Relaxed structures from a DFT study of B on C's site at the coherent twin boundary on (111) in SiC (F-43m)

They can include metastable forms and reference structures, such as a clean host or a free molecule. Learned potentials proposed many of the starting structures, and made any amorphous part.

A guest at one site (BC167Si168, charge -1), relaxed in r2SCAN:
336
Lattice="9.2414 -5.3355 0 0 10.671 0 0 0 35.2273" pbc="T T T"
C 4.621 -2.668 1.874
C 7.701 -2.668 1.874
C 0 0 1.874
C 3.081 0 1.874
C 6.161 0 1.874
C 1.541 2.668 1.874
C 4.621 2.668 1.874
C 7.702 2.668 1.874
C 0 5.335 1.874
C 3.081 5.335 1.874
C 6.162 5.336 1.874
C 1.541 8.003 1.874
Si 6.161 -3.557 2.507
Si 1.541 -0.889 2.507
Si 4.621 -0.889 2.508
Si 7.701 -0.889 2.507
Si 0 1.779 2.507
Si 3.081 1.779 2.507
Si 6.162 1.779 2.507
Si 1.541 4.446 2.508
Si 4.622 4.447 2.507
Si 7.702 4.446 2.508
Si 0.001 7.113 2.507
Si 3.081 7.113 2.507
C 6.16 -3.556 4.387
C 1.541 -0.89 4.387
C 4.621 -0.889 4.388
C 7.7 -0.889 4.387
C 0 1.779 4.387
C 3.081 1.779 4.387
C 6.163 1.779 4.387
C 1.541 4.446 4.388
C 4.622 4.447 4.387
C 7.702 4.446 4.388
C 0 7.113 4.387
C 3.081 7.113 4.387
Si 7.7 -4.445 5.021
Si 6.161 -1.778 5.023
Si 9.24 -1.778 5.021
Si 1.541 0.889 5.023
Si 4.622 0.891 5.021
Si 7.702 0.889 5.023
Si 3.083 3.558 5.021
Si 6.162 3.557 5.023
Si 1.541 6.224 5.023
Si 4.621 6.225 5.023
Si 0.001 8.891 5.021
Si 3.08 8.891 5.021
C 7.698 -4.444 6.897
C 6.161 -1.778 6.903
C 9.238 -1.776 6.897
C 1.541 0.889 6.899
C 4.624 0.891 6.897
C 7.701 0.889 6.903
C 3.084 3.559 6.897
C 6.162 3.557 6.903
C 1.541 6.224 6.903
C 4.621 6.225 6.903
C 0 8.889 6.897
C 3.081 8.889 6.897
Si 4.621 -2.668 7.544
Si 7.702 -2.668 7.543
Si 3.086 -0.003 7.535
Si 6.161 0 7.544
Si 1.541 2.674 7.535
Si 4.62 2.667 7.543
Si 7.702 2.668 7.544
Si 0 5.335 7.544
Si 3.081 5.335 7.544
Si 6.161 5.336 7.544
Si 9.236 5.333 7.535
Si 1.541 8.004 7.543
C 4.622 -2.669 9.43
C 7.703 -2.668 9.431
C 3.094 -0.008 9.404
C 6.163 0 9.43
C 1.54 2.683 9.404
C 4.62 2.667 9.431
C 7.7 2.666 9.43
C 0 5.338 9.43
C 3.081 5.338 9.43
C 6.159 5.335 9.43
C 9.228 5.328 9.404
C 1.54 8.005 9.431
Si 1.54 0.889 10.043
Si 7.705 -4.449 10.065
Si 3.081 -1.774 10.065
Si 6.162 -1.779 10.062
Si 4.617 0.886 10.065
Si 7.701 0.889 10.063
Si 0.005 3.555 10.065
Si 3.076 3.555 10.065
Si 6.16 3.556 10.062
Si 1.54 6.226 10.062
Si 4.621 6.225 10.063
Si 0 8.897 10.065
C 6.159 -1.777 11.948
C 9.224 -1.754 11.949
C 4.651 0.892 11.949
C 7.701 0.889 11.949
C 9.229 3.53 11.949
C 3.098 3.582 11.949
C 6.163 3.558 11.948
C 1.54 6.223 11.948
C 4.621 6.225 11.949
C 7.671 6.228 11.949
C 3.093 8.865 11.949
B 1.54 0.889 11.951
Si 9.224 -3.547 12.582
Si 4.616 -0.886 12.568
Si 7.696 -0.883 12.571
Si 3.098 1.789 12.582
Si 6.169 1.78 12.571
Si 9.239 1.771 12.571
Si 1.54 4.44 12.568
Si 7.706 4.449 12.569
Si 4.626 4.453 12.571
Si 3.084 7.107 12.571
Si 6.153 7.115 12.571
Si 1.54 9.761 12.582
C 6.157 -3.554 14.467
C 9.223 -3.546 14.491
C 4.618 -0.888 14.464
C 7.697 -0.888 14.467
C 3.099 1.789 14.491
C 6.165 1.782 14.467
C 1.54 4.443 14.464
C 4.625 4.448 14.467
C 7.704 4.448 14.464
C 0.001 7.109 14.467
C 3.08 7.109 14.467
C 1.54 9.761 14.491
Si 4.617 -2.666 15.086
Si 7.697 -2.665 15.097
Si 0.005 0.003 15.086
Si 3.076 0.003 15.086
Si 6.158 0.002 15.086
Si 1.54 2.662 15.086
Si 4.625 2.67 15.097
Si 7.705 2.669 15.086
Si 0 5.332 15.086
Si 3.081 5.332 15.086
Si 6.164 5.338 15.086
Si 1.54 7.998 15.097
C 4.619 -2.667 16.983
C 7.694 -2.664 16.992
C 0 0 16.986
C 3.081 0 16.986
C 6.159 0.001 16.983
C 1.54 2.668 16.986
C 4.628 2.672 16.992
C 7.703 2.669 16.983
C 0 5.333 16.983
C 3.081 5.333 16.983
C 6.163 5.337 16.983
C 1.54 7.995 16.992
Si 7.702 -4.445 17.605
Si 3.079 -1.779 17.605
Si 6.157 -1.776 17.607
Si 1.54 0.889 17.603
Si 4.62 0.891 17.605
Si 7.701 0.889 17.602
Si -0.001 3.556 17.605
Si 3.082 3.556 17.605
Si 6.165 3.559 17.607
Si 1.54 6.221 17.607
Si 4.621 6.225 17.602
Si 0.002 8.892 17.605
C 7.701 -4.446 19.5
C 3.08 -1.779 19.5
C 6.159 -1.777 19.501
C 1.54 0.889 19.499
C 4.621 0.89 19.5
C 7.701 0.889 19.497
C 0 3.557 19.5
C 3.081 3.557 19.5
C 6.164 3.558 19.501
C 1.54 6.222 19.501
C 4.621 6.225 19.497
C 0 8.892 19.5
Si 6.161 -3.557 20.12
Si 1.54 -0.889 20.12
Si 4.62 -0.889 20.122
Si 7.701 -0.889 20.12
Si 0 1.778 20.12
Si 3.081 1.778 20.12
Si 6.162 1.779 20.12
Si 1.54 4.445 20.122
Si 4.622 4.446 20.12
Si 7.703 4.447 20.122
Si 0 7.113 20.12
Si 3.08 7.113 20.12
C 6.161 -3.557 22.013
C 1.54 -0.889 22.014
C 4.62 -0.889 22.014
C 7.701 -0.889 22.013
C 0 1.778 22.014
C 3.081 1.778 22.014
C 6.161 1.779 22.013
C 1.54 4.446 22.014
C 4.621 4.446 22.013
C 7.702 4.447 22.014
C 0 7.114 22.013
C 3.081 7.114 22.013
Si 4.621 -2.668 22.636
Si 7.701 -2.668 22.635
Si 0 0 22.636
Si 3.08 0 22.636
Si 6.161 0 22.636
Si 1.54 2.667 22.636
Si 4.621 2.668 22.635
Si 7.702 2.668 22.636
Si 0 5.335 22.636
Si 3.081 5.335 22.636
Si 6.161 5.336 22.636
Si 1.54 8.003 22.635
C 4.621 -2.668 24.526
C 7.701 -2.668 24.526
C 0 0 24.527
C 3.081 0 24.527
C 6.161 0 24.526
C 1.541 2.668 24.527
C 4.621 2.668 24.526
C 7.702 2.668 24.526
C 0 5.335 24.526
C 3.081 5.335 24.526
C 6.161 5.336 24.526
C 1.541 8.003 24.526
Si 7.701 -4.446 25.155
Si 3.081 -1.779 25.155
Si 6.161 -1.779 25.155
Si 1.541 0.889 25.156
Si 4.621 0.889 25.155
Si 7.701 0.889 25.155
Si 0 3.557 25.155
Si 3.081 3.557 25.155
Si 6.161 3.557 25.155
Si 1.541 6.225 25.155
Si 4.621 6.225 25.155
Si 0 8.892 25.155
C 7.701 -4.446 27.049
C 3.081 -1.779 27.049
C 6.161 -1.779 27.049
C 1.541 0.889 27.05
C 4.621 0.889 27.049
C 7.702 0.889 27.05
C 0 3.557 27.049
C 3.081 3.557 27.049
C 6.161 3.557 27.049
C 1.541 6.225 27.049
C 4.621 6.225 27.05
C 0 8.892 27.049
Si 4.621 -2.668 27.674
Si 7.701 -2.668 27.674
Si 0 0 27.674
Si 3.081 0 27.674
Si 6.161 0 27.674
Si 1.541 2.668 27.674
Si 4.621 2.668 27.674
Si 7.702 2.668 27.674
Si 0 5.335 27.674
Si 3.081 5.335 27.674
Si 6.161 5.335 27.674
Si 1.541 8.003 27.674
C 4.621 -2.668 29.561
C 7.702 -2.668 29.561
C 0 0 29.561
C 3.081 0 29.561
C 6.161 0 29.561
C 1.541 2.668 29.561
C 4.621 2.668 29.561
C 7.702 2.668 29.561
C 0 5.335 29.561
C 3.081 5.335 29.561
C 6.161 5.335 29.561
C 1.541 8.003 29.561
Si 6.161 -3.557 30.189
Si 1.541 -0.889 30.189
Si 4.621 -0.889 30.189
Si 7.702 -0.889 30.189
Si 0 1.778 30.189
Si 3.081 1.778 30.189
Si 6.161 1.778 30.189
Si 1.541 4.446 30.189
Si 4.621 4.446 30.189
Si 7.702 4.446 30.189
Si 0 7.114 30.189
Si 3.081 7.114 30.189
C 6.161 -3.557 32.074
C 1.541 -0.889 32.074
C 4.621 -0.889 32.074
C 7.702 -0.889 32.074
C 0 1.778 32.074
C 3.081 1.778 32.074
C 6.161 1.778 32.074
C 1.541 4.446 32.074
C 4.621 4.446 32.074
C 7.702 4.446 32.074
C 0 7.114 32.074
C 3.081 7.114 32.074
Si 7.702 -4.446 32.704
Si 3.081 -1.779 32.704
Si 6.161 -1.779 32.704
Si 1.541 0.889 32.704
Si 4.621 0.889 32.704
Si 7.702 0.889 32.704
Si 0 3.557 32.704
Si 3.081 3.557 32.704
Si 6.161 3.557 32.704
Si 1.541 6.225 32.704
Si 4.621 6.225 32.704
Si 0 8.893 32.704
C 7.702 -4.446 34.588
C 3.081 -1.778 34.588
C 6.161 -1.778 34.588
C 1.541 0.889 34.588
C 4.621 0.889 34.588
C 7.702 0.889 34.588
C 0 3.557 34.588
C 3.081 3.557 34.588
C 6.161 3.557 34.588
C 1.541 6.225 34.588
C 4.621 6.225 34.588
C 0.001 8.893 34.588
Si 4.621 -2.668 35.219
Si 7.701 -2.668 35.22
Si 0 0 35.22
Si 3.081 0 35.22
Si 6.161 0 35.219
Si 1.541 2.668 35.22
Si 4.621 2.668 35.22
Si 7.702 2.668 35.219
Si 0 5.335 35.219
Si 3.081 5.335 35.219
Si 6.162 5.336 35.219
Si 1.541 8.003 35.22

A guest at one site (BC167Si168, charge -1), relaxed in r2SCAN:
336
Lattice="9.2414 -5.3355 0 0 10.671 0 0 0 35.2273" pbc="T T T"
C 3.08 -0.016 1.848
C 1.525 2.676 1.848
C 4.634 2.676 1.848
C 7.698 -2.666 1.875
C 0.001 0.001 1.877
C 6.158 0.001 1.877
C 9.238 0.001 1.875
C 7.703 2.67 1.875
C 3.08 5.334 1.877
C 6.163 5.337 1.875
C 1.54 8.001 1.875
C 4.62 8.001 1.875
Si 6.16 -3.557 2.509
Si 1.545 -0.888 2.511
Si 4.615 -0.888 2.511
Si 7.698 -0.888 2.509
Si 0.003 1.783 2.511
Si 3.08 1.779 2.485
Si 6.157 1.783 2.511
Si 1.538 4.441 2.511
Si 4.621 4.441 2.511
Si 7.702 4.448 2.509
Si -0.001 7.114 2.509
Si 3.08 7.112 2.509
C 6.16 -3.557 4.395
C 9.211 -3.559 4.396
C 4.637 -0.914 4.396
C 7.702 -0.89 4.395
B 3.08 1.779 4.394
C 6.191 1.776 4.396
C 7.699 4.445 4.395
C 1.527 4.474 4.396
C 4.633 4.474 4.396
C 0 7.114 4.395
C 3.08 7.116 4.395
C 1.522 9.757 4.396
Si 3.08 -1.773 5.016
Si 6.165 -1.785 5.018
Si 1.522 0.879 5.026
Si 4.638 0.879 5.027
Si 7.709 0.888 5.018
Si 0.004 3.554 5.016
Si 3.08 3.577 5.027
Si 6.156 3.554 5.016
Si 9.236 3.551 5.018
Si 1.537 6.232 5.018
Si 4.623 6.232 5.018
Si 7.693 6.224 5.018
C 3.08 -1.776 6.911
C 6.165 -1.78 6.913
C 1.522 0.879 6.936
C 4.638 0.879 6.936
C 7.705 0.886 6.913
C 0.002 3.556 6.911
C 3.08 3.577 6.936
C 6.159 3.556 6.911
C 9.237 3.555 6.913
C 1.541 6.23 6.913
C 4.62 6.229 6.913
C 7.697 6.222 6.913
Si 4.622 -2.664 7.537
Si 7.704 -2.67 7.537
Si 3.08 0.006 7.535
Si 6.165 -0.003 7.547
Si 1.545 2.665 7.535
Si 4.616 2.665 7.535
Si 7.699 2.665 7.537
Si 0.004 5.335 7.537
Si 3.08 5.341 7.547
Si 6.157 5.335 7.537
Si 9.237 5.333 7.547
Si 1.539 8.007 7.537
C 4.622 -2.666 9.438
C 7.703 -2.67 9.438
C 3.081 0 9.44
C 6.168 -0.004 9.447
C 1.54 2.668 9.44
C 4.621 2.668 9.44
C 7.7 2.666 9.438
C 0.003 5.335 9.438
C 3.081 5.343 9.447
C 6.159 5.335 9.438
C 9.235 5.332 9.447
C 1.54 8.005 9.438
Si 3.081 -1.776 10.056
Si 6.164 -1.78 10.059
Si 1.539 0.888 10.055
Si 4.623 0.888 10.055
Si 7.704 0.888 10.059
Si 0.002 3.556 10.056
Si 3.081 3.559 10.055
Si 6.159 3.556 10.056
Si 9.239 3.556 10.059
Si 1.541 6.228 10.059
Si 4.621 6.228 10.059
Si 7.699 6.223 10.059
C 7.701 -4.446 11.953
C 3.081 -1.779 11.951
C 6.162 -1.78 11.953
C 1.54 0.889 11.951
C 4.622 0.889 11.951
C 7.703 0.89 11.953
C 0 3.557 11.951
C 3.081 3.558 11.951
C 6.162 3.557 11.951
C 1.54 6.226 11.953
C 4.622 6.226 11.953
C 0 8.891 11.953
Si 6.162 -3.557 12.576
Si 1.541 -0.889 12.573
Si 4.622 -0.889 12.573
Si 7.702 -0.889 12.574
Si 0.001 1.778 12.573
Si 3.081 1.779 12.572
Si 6.162 1.778 12.573
Si 1.541 4.446 12.573
Si 4.621 4.446 12.573
Si 7.702 4.446 12.574
Si 0.001 7.114 12.576
Si 3.081 7.114 12.574
C 6.162 -3.557 14.468
C 1.541 -0.889 14.466
C 4.622 -0.889 14.466
C 7.702 -0.889 14.467
C 0.001 1.779 14.466
C 3.081 1.779 14.465
C 6.162 1.779 14.466
C 1.541 4.446 14.466
C 4.622 4.446 14.466
C 7.702 4.446 14.467
C 0.001 7.114 14.468
C 3.081 7.114 14.467
Si 4.621 -2.667 15.089
Si 7.702 -2.668 15.089
Si 0.001 0 15.089
Si 3.081 0 15.089
Si 6.162 0 15.089
Si 1.541 2.668 15.089
Si 4.621 2.668 15.089
Si 7.702 2.668 15.089
Si 0.001 5.336 15.089
Si 3.081 5.336 15.089
Si 6.162 5.336 15.089
Si 1.541 8.004 15.089
C 4.621 -2.667 16.981
C 7.702 -2.667 16.981
C 0.001 0 16.98
C 3.081 0 16.98
C 6.162 0 16.98
C 1.541 2.668 16.98
C 4.621 2.668 16.98
C 7.702 2.668 16.981
C 0.001 5.336 16.981
C 3.081 5.336 16.98
C 6.162 5.336 16.981
C 1.541 8.004 16.981
Si 7.702 -4.446 17.605
Si 3.081 -1.778 17.605
Si 6.162 -1.778 17.605
Si 1.541 0.89 17.604
Si 4.621 0.89 17.604
Si 7.702 0.89 17.605
Si 0.001 3.557 17.605
Si 3.081 3.557 17.604
Si 6.162 3.557 17.605
Si 1.541 6.225 17.605
Si 4.621 6.225 17.605
Si 0.001 8.893 17.605
C 7.702 -4.446 19.494
C 3.081 -1.778 19.494
C 6.161 -1.778 19.494
C 1.541 0.89 19.494
C 4.621 0.89 19.494
C 7.702 0.89 19.494
C 0.001 3.558 19.494
C 3.081 3.558 19.494
C 6.161 3.558 19.494
C 1.541 6.225 19.494
C 4.621 6.225 19.494
C 0 8.893 19.494
Si 6.161 -3.556 20.12
Si 1.541 -0.888 20.12
Si 4.621 -0.888 20.12
Si 7.702 -0.889 20.12
Si 0 1.779 20.12
Si 3.081 1.779 20.12
Si 6.161 1.779 20.12
Si 1.541 4.447 20.12
Si 4.621 4.447 20.12
Si 7.702 4.447 20.12
Si 0 7.115 20.12
Si 3.081 7.115 20.12
C 6.161 -3.556 22.008
C 1.54 -0.888 22.008
C 4.621 -0.888 22.008
C 7.701 -0.888 22.008
C 0 1.779 22.008
C 3.081 1.779 22.008
C 6.161 1.779 22.008
C 1.54 4.447 22.008
C 4.621 4.447 22.008
C 7.701 4.447 22.008
C 0 7.115 22.008
C 3.081 7.115 22.008
Si 4.621 -2.667 22.635
Si 7.701 -2.667 22.635
Si 0 0.001 22.635
Si 3.08 0.001 22.635
Si 6.161 0.001 22.635
Si 1.54 2.669 22.635
Si 4.621 2.669 22.635
Si 7.701 2.669 22.635
Si 0 5.336 22.635
Si 3.08 5.336 22.635
Si 6.161 5.336 22.635
Si 1.54 8.004 22.635
C 4.62 -2.667 24.52
C 7.701 -2.667 24.52
C 0 0.001 24.52
C 3.08 0.001 24.52
C 6.161 0.001 24.52
C 1.54 2.669 24.52
C 4.62 2.669 24.52
C 7.701 2.669 24.52
C 0 5.337 24.52
C 3.08 5.337 24.52
C 6.161 5.337 24.52
C 1.54 8.004 24.52
Si 7.701 -4.445 25.155
Si 3.08 -1.778 25.155
Si 6.16 -1.778 25.155
Si 1.54 0.89 25.155
Si 4.62 0.89 25.155
Si 7.701 0.89 25.155
Si -0.001 3.558 25.155
Si 3.08 3.558 25.155
Si 6.16 3.558 25.155
Si 1.54 6.226 25.155
Si 4.62 6.226 25.155
Si 0 8.893 25.155
C 7.7 -4.445 27.044
C 3.08 -1.778 27.044
C 6.16 -1.778 27.044
C 9.24 -1.777 27.044
C 1.539 0.89 27.044
C 4.62 0.89 27.044
C 7.7 0.89 27.044
C 3.08 3.558 27.044
C 6.16 3.558 27.044
C 1.539 6.226 27.044
C 4.62 6.226 27.044
C -0.001 8.893 27.044
Si 4.62 -2.667 27.674
Si 7.7 -2.667 27.674
Si -0.001 0.001 27.673
Si 3.08 0.001 27.674
Si 6.16 0.001 27.673
Si 9.24 0.001 27.674
Si 1.539 2.669 27.674
Si 4.62 2.669 27.674
Si 7.7 2.669 27.674
Si 3.08 5.336 27.673
Si 6.16 5.337 27.674
Si 1.539 8.004 27.674
C 4.62 -2.667 29.556
C 7.7 -2.667 29.556
C -0.001 0.001 29.554
C 3.079 0.001 29.555
C 6.159 0.001 29.554
C 9.24 0.001 29.556
C 1.539 2.669 29.555
C 4.62 2.669 29.555
C 7.7 2.669 29.556
C 3.079 5.336 29.554
C 6.16 5.337 29.556
C 1.539 8.004 29.556
Si 6.16 -3.556 30.19
Si 9.24 -3.556 30.189
Si 1.539 -0.889 30.189
Si 4.619 -0.889 30.189
Si 7.699 -0.888 30.189
Si 3.079 1.779 30.189
Si 6.16 1.779 30.189
Si 9.24 1.779 30.19
Si 1.539 4.447 30.189
Si 4.62 4.447 30.189
Si 7.701 4.448 30.189
Si 3.079 7.113 30.189
C 6.16 -3.556 32.072
C 9.24 -3.556 32.069
C 1.539 -0.889 32.069
C 4.619 -0.889 32.069
C 7.697 -0.887 32.068
C 3.079 1.779 32.069
C 6.16 1.78 32.069
C 9.24 1.779 32.072
C 1.538 4.447 32.069
C 4.62 4.447 32.069
C 7.702 4.448 32.068
C 3.079 7.112 32.068
Si 7.701 -4.445 32.706
Si 6.159 -1.777 32.706
Si 9.237 -1.776 32.701
Si 1.539 0.89 32.704
Si 4.62 0.89 32.704
Si 7.699 0.891 32.706
Si 3.079 3.558 32.704
Si 6.163 3.559 32.701
Si 1.539 6.224 32.706
Si 4.619 6.224 32.706
Si 0 8.894 32.706
Si 3.079 8.89 32.701
C 7.701 -4.445 34.586
C 6.158 -1.777 34.586
C 9.234 -1.775 34.576
C 1.539 0.89 34.581
C 4.62 0.89 34.581
C 7.699 0.891 34.586
C 3.079 3.558 34.581
C 6.166 3.561 34.576
C 1.539 6.223 34.586
C 4.62 6.223 34.586
C 0.001 8.894 34.586
C 3.079 8.886 34.576
Si 7.699 -2.665 35.221
Si 0.002 0.002 35.223
Si 3.079 -0.007 35.213
Si 6.157 0.002 35.223
Si 9.238 0 35.221
Si 1.533 2.672 35.213
Si 4.626 2.672 35.213
Si 7.701 2.67 35.221
Si 3.079 5.333 35.223
Si 6.162 5.336 35.221
Si 1.54 8.002 35.221
Si 4.618 8.002 35.221
